Relaxed surfaces of Ca2Y3Te6 (C2/m)

Miller indices refer to the conventional cell with roughly a = 7.6 Å, b = 13.1 Å, c = 7.8 Å, beta = 109.0°. A slab's termination, or an adsorbate's site, needn't be the most stable one. Unless it was free, the lattice is the bulk crystal's, which may come from another functional.

A (131) slab with N added as an adsorbate (6 Ca, 1 N, 18 Te and 9 Y atoms), relaxed in RPBE with the first 22 atoms held:
34
Lattice="10.0662 0 0 4.225 11.937 0 0 0 21.7032" pbc="T T F"
Te 9.423 3.372 5.901
Te 7.471 7.315 6.33
Te 5.468 11.368 6.339
Te 5.528 1.523 6.394
Te 3.599 5.453 6.393
Te 11.779 9.414 6.427
Ca 2.404 2.386 6.45
Ca 10.517 6.408 6.466
Y 8.436 0.473 6.675
Y 6.586 4.4 6.691
Y 4.615 8.432 6.775
Te 8.727 10.45 9.415
Te 2.507 2.521 9.532
Te 10.697 6.418 9.55
Y 5.486 1.479 9.566
Y 3.611 5.444 9.637
Ca 7.65 7.435 9.603
Y 11.694 9.43 9.602
Ca 5.673 11.424 9.6
Te 8.467 0.504 9.654
Te 6.591 4.402 9.671
Te 4.596 8.41 9.788
Y 8.646 10.392 12.436
Y 2.184 2.741 12.6
Y 10.719 6.189 12.591
Te 5.397 1.415 12.736
Te 3.679 5.479 12.738
Te 11.536 9.391 12.746
Ca 8.508 0.346 12.81
Ca 6.62 4.444 12.806
Te 7.859 7.405 12.831
Te 5.801 11.606 12.819
N 10.616 4.079 12.955
Te 9.178 3.171 14.216

A (131) slab with N added as an adsorbate (6 Ca, 1 N, 18 Te and 9 Y atoms), relaxed in RPBE with the first 22 atoms held:
34
Lattice="10.0662 0 0 4.225 11.937 0 0 0 21.7032" pbc="T T F"
Te 9.423 3.372 5.901
Te 7.471 7.315 6.33
Te 5.468 11.368 6.339
Te 5.528 1.523 6.394
Te 3.599 5.453 6.393
Te 11.779 9.414 6.427
Ca 2.404 2.386 6.45
Ca 10.517 6.408 6.466
Y 8.436 0.473 6.675
Y 6.586 4.4 6.691
Y 4.615 8.432 6.775
Te 8.727 10.45 9.415
Te 2.507 2.521 9.532
Te 10.697 6.418 9.55
Y 5.486 1.479 9.566
Y 3.611 5.444 9.637
Ca 7.65 7.435 9.603
Y 11.694 9.43 9.602
Ca 5.673 11.424 9.6
Te 8.467 0.504 9.654
Te 6.591 4.402 9.671
Te 4.596 8.41 9.788
Y 8.753 10.47 12.434
Y 10.673 6.635 12.551
Y 2.223 2.376 12.654
Te 5.553 1.492 12.758
Ca 6.471 4.638 12.786
Te 3.395 5.327 12.775
Te 7.784 7.583 12.838
Te 11.652 9.518 12.751
Te 5.879 11.289 12.778
Ca 8.874 0.813 12.87
N 10.299 2.498 13.237
Te 9.374 4.214 13.979

A (131) slab with N added as an adsorbate (6 Ca, 1 N, 18 Te and 9 Y atoms), relaxed in RPBE with the first 22 atoms held:
34
Lattice="10.0662 0 0 4.225 11.937 0 0 0 21.7032" pbc="T T F"
Te 9.423 3.372 5.901
Te 7.471 7.315 6.33
Te 5.468 11.368 6.339
Te 5.528 1.523 6.394
Te 3.599 5.453 6.393
Te 11.779 9.414 6.427
Ca 2.404 2.386 6.45
Ca 10.517 6.408 6.466
Y 8.436 0.473 6.675
Y 6.586 4.4 6.691
Y 4.615 8.432 6.775
Te 8.727 10.45 9.415
Te 2.507 2.521 9.532
Te 10.697 6.418 9.55
Y 5.486 1.479 9.566
Y 3.611 5.444 9.637
Ca 7.65 7.435 9.603
Y 11.694 9.43 9.602
Ca 5.673 11.424 9.6
Te 8.467 0.504 9.654
Te 6.591 4.402 9.671
Te 4.596 8.41 9.788
N 2.9 5.096 11.79
Y 8.773 10.444 12.434
Y 2.722 2.931 12.527
Y 11.188 6.335 12.534
Ca 8.821 0.558 12.744
Te 11.72 9.5 12.739
Te 5.633 1.533 12.763
Ca 7.002 4.581 12.801
Te 8.123 7.479 12.797
Te 6.021 11.748 12.808
Te 9.905 3.587 13.49
Te 3.914 5.52 13.686

A (110) slab (4 Ca, 12 Te and 6 Y atoms), relaxed in r2SCAN+rVV10:
22
Lattice="7.5362 0 0 -1.2558 7.5879 0 0 0 26.7512" pbc="T T F"
Te 4.572 4.811 7.559
Te 3.047 0.405 8.556
Y -0.602 6.211 8.576
Ca 5.448 2.329 9.176
Te 0.671 3.865 9.73
Y 3.162 5.695 10.141
Te 5.556 7.491 10.868
Ca 1.923 1.519 11.314
Te 4.395 3.362 11.834
Y -0.615 5.049 12.364
Te 1.929 6.737 12.834
Te 0.582 2.722 13.917
Y 3.126 4.41 14.387
Te 5.652 6.097 14.917
Ca 1.844 0.351 15.437
Te 4.49 1.968 15.883
Y 6.885 3.764 16.61
Te 1.84 5.593 17.021
Ca 4.599 7.13 17.575
Te 0.719 1.465 18.195
Y 3.113 3.247 18.175
Te 5.475 4.648 19.192

A (13-1) slab (6 Ca, 18 Te and 9 Y atoms), relaxed in r2SCAN+rVV10:
33
Lattice="8.8384 0 0 2.4077 11.3613 0 0 0 26.0557" pbc="T T F"
Te 4.683 8.878 7.626
Te 2.266 4.896 7.7
Te 8.993 8.701 7.678
Ca 2.412 9.933 9.335
Ca 4.446 6.397 9.352
Y 6.834 9.745 9.399
Y 9.303 6.448 9.56
Y 2.314 2.918 9.815
Te 2.287 0.115 10.938
Te 8.956 11.316 11.101
Te 6.842 7.439 11.239
Te 4.602 3.876 11.33
Te 8.825 3.911 11.27
Te 2.49 7.63 11.471
Ca 8.829 1.195 12.811
Y 4.409 1.247 12.926
Y 8.971 8.824 13.028
Y 2.286 5.039 13.129
Ca 6.705 5.091 13.245
Te 6.613 10.017 14.585
Te 2.092 2.41 14.725
Te 6.709 2.375 14.786
Te 2.261 10.208 14.816
Te 8.985 6.332 14.955
Te 4.407 6.172 15.117
Y 4.381 3.369 16.241
Y 8.638 11.199 16.496
Ca 6.691 7.714 16.721
Y 2.269 7.902 16.657
Ca 4.657 11.25 16.704
Te 4.429 1.391 18.356
Te 4.42 8.769 18.429
Te 8.948 8.946 18.377

A (010) slab (8 Ca, 24 Te and 12 Y atoms), relaxed in r2SCAN+rVV10:
44
Lattice="8.8384 0 0 0.2642 12.3999 0 0 0 28.3521" pbc="T T F"
Te 6.859 6.395 7.558
Te 6.795 12.205 7.558
Y 6.827 9.3 8.077
Ca 8.689 0.075 9.787
Te 4.459 3.039 9.761
Te 0.092 3.161 9.761
Ca 4.701 6.125 9.787
Y 4.701 0.054 9.943
Y 8.689 6.146 9.943
Te 0.284 9.251 9.858
Te 4.531 9.349 9.858
Te 2.261 0.022 11.867
Y 2.276 3.1 11.909
Te 2.29 6.178 11.867
Ca 6.695 3.1 11.989
Ca 2.408 9.3 12.083
Y 6.827 9.3 12.074
Te 6.685 6.232 12.155
Te 6.969 12.367 12.155
Te 0.149 3.118 14.176
Te 4.403 3.082 14.176
Y 0.185 6.217 14.176
Te 4.638 9.286 14.176
Te 9.016 9.313 14.176
Y 4.631 12.383 14.176
Te 6.685 6.232 16.197
Te 6.969 12.367 16.197
Ca 2.408 9.3 16.269
Y 6.827 9.3 16.278
Y 2.276 3.1 16.443
Ca 6.695 3.1 16.363
Te 2.261 0.022 16.485
Te 2.29 6.178 16.485
Y 4.701 0.054 18.409
Y 8.689 6.146 18.409
Te 0.284 9.251 18.494
Te 4.531 9.349 18.494
Ca 8.689 0.075 18.565
Te 4.459 3.039 18.591
Te 0.092 3.161 18.591
Ca 4.701 6.125 18.565
Y 6.827 9.3 20.275
Te 6.859 6.395 20.794
Te 6.795 12.205 20.794

A (041) slab (8 Ca, 24 Te and 12 Y atoms), relaxed in r2SCAN+rVV10:
44
Lattice="7.5378 0 0 -1.253 15.9369 0 0 0 27.7282" pbc="T T F"
Te 2.251 12.894 7.649
Te 4.961 4.499 8.554
Y -0.12 14.169 8.832
Te 6.323 0.044 9.008
Ca 1.155 10.411 9.047
Y 2.636 5.771 9.765
Te 0.24 7.554 9.772
Te 6.077 11.728 9.777
Ca 3.971 1.88 9.884
Y 3.687 13.538 10.324
Te 1.242 3.344 10.592
Y 6.325 5.133 11.222
Te 1.294 15.206 11.235
Te 2.509 11.015 11.683
Ca -0.05 0.829 11.887
Te 3.902 6.81 12.189
Y -0.074 12.598 12.455
Te 5.066 2.619 12.622
Ca 1.189 8.395 12.706
Te 4.935 14.245 13.124
Y 2.534 4.204 13.35
Te 6.26 10.092 13.707
Te 0.025 5.845 14.022
Y 3.75 11.733 14.379
Te 1.35 1.691 14.604
Ca 5.096 7.542 15.022
Te 1.219 13.317 15.106
Y 6.359 3.339 15.273
Te 2.383 9.127 15.54
Ca 6.334 15.108 15.841
Te 3.776 4.922 16.046
Te 4.991 0.731 16.493
Y -0.04 10.804 16.506
Te 5.043 12.593 17.136
Y 2.598 2.399 17.404
Ca 2.314 14.056 17.844
Te 0.207 4.209 17.951
Te 6.044 8.383 17.956
Y 3.649 10.166 17.963
Ca 5.13 5.526 18.681
Te -0.038 15.893 18.72
Y 6.405 1.768 18.896
Te 1.324 11.438 19.174
Te 4.034 3.043 20.079

A (11-4) slab (12 Ca, 36 Te and 18 Y atoms), relaxed in r2SCAN+rVV10:
66
Lattice="7.5362 0 0 -1.2492 25.0151 0 0 0 29.2098" pbc="T T F"
Ca 0.69 23.464 8.015
Te 5.685 18.738 8.327
Te 1.976 20.942 8.774
Te 5.617 23.166 9.289
Te 3.178 0.375 9.831
Ca 5.723 5.072 9.848
Y 6.705 16.432 9.891
Te 0.233 13.692 10.015
Y 3.346 18.693 10.246
Te 6.952 2.467 10.408
Y -0.602 20.593 10.483
Te 3.087 4.677 11.058
Y 3.147 22.78 11.056
Te 4.186 15.996 11.3
Y -0.612 24.889 11.559
Ca 1.726 11.666 11.734
Te 6.98 6.864 11.797
Te 0.72 18.078 11.798
Y 4.393 2.017 12.117
Ca 5.76 13.603 12.394
Te 4.498 20.343 12.426
Te 3.162 9.002 12.46
Y 0.611 4.126 12.777
Te 0.601 22.303 12.759
Te 4.408 24.446 13.284
Y 4.378 6.306 13.39
Te 6.868 10.924 13.385
Ca 5.647 17.652 13.605
Te 1.9 1.54 13.843
Te 3.122 13.072 14.056
Ca 1.899 19.788 14.147
Y 0.729 8.319 14.209
Te 5.581 3.637 14.443
Te -0.552 15.069 14.767
Y 4.3 10.386 15.001
Ca 1.881 23.933 15.063
Te 1.907 5.633 15.154
Te 3.129 17.165 15.367
Ca 6.918 1.053 15.605
Te 5.697 7.781 15.824
Y 0.651 12.399 15.82
Te -0.628 19.275 15.926
Y 4.417 14.579 16.433
Te 3.178 21.418 16.451
Te 1.866 9.704 16.75
Ca 6.805 5.102 16.816
Te -0.718 23.378 16.784
Y 0.636 16.688 17.092
Te 4.308 0.627 17.412
Te 5.585 11.841 17.413
Ca 3.303 7.039 17.476
Y 4.391 18.832 17.651
Te 0.843 2.709 17.909
Te 1.942 14.028 18.151
Y 0.633 20.941 18.154
Y 4.381 23.127 18.727
Te 5.613 16.238 18.802
Y 1.683 0.012 18.964
Te 4.796 5.013 19.195
Y 5.86 2.274 19.319
Ca 6.842 13.633 19.361
Te 1.85 18.33 19.379
Te 5.698 20.554 19.921
Te 1.803 22.778 20.436
Te 5.631 24.983 20.883
Ca 3.089 20.257 21.195
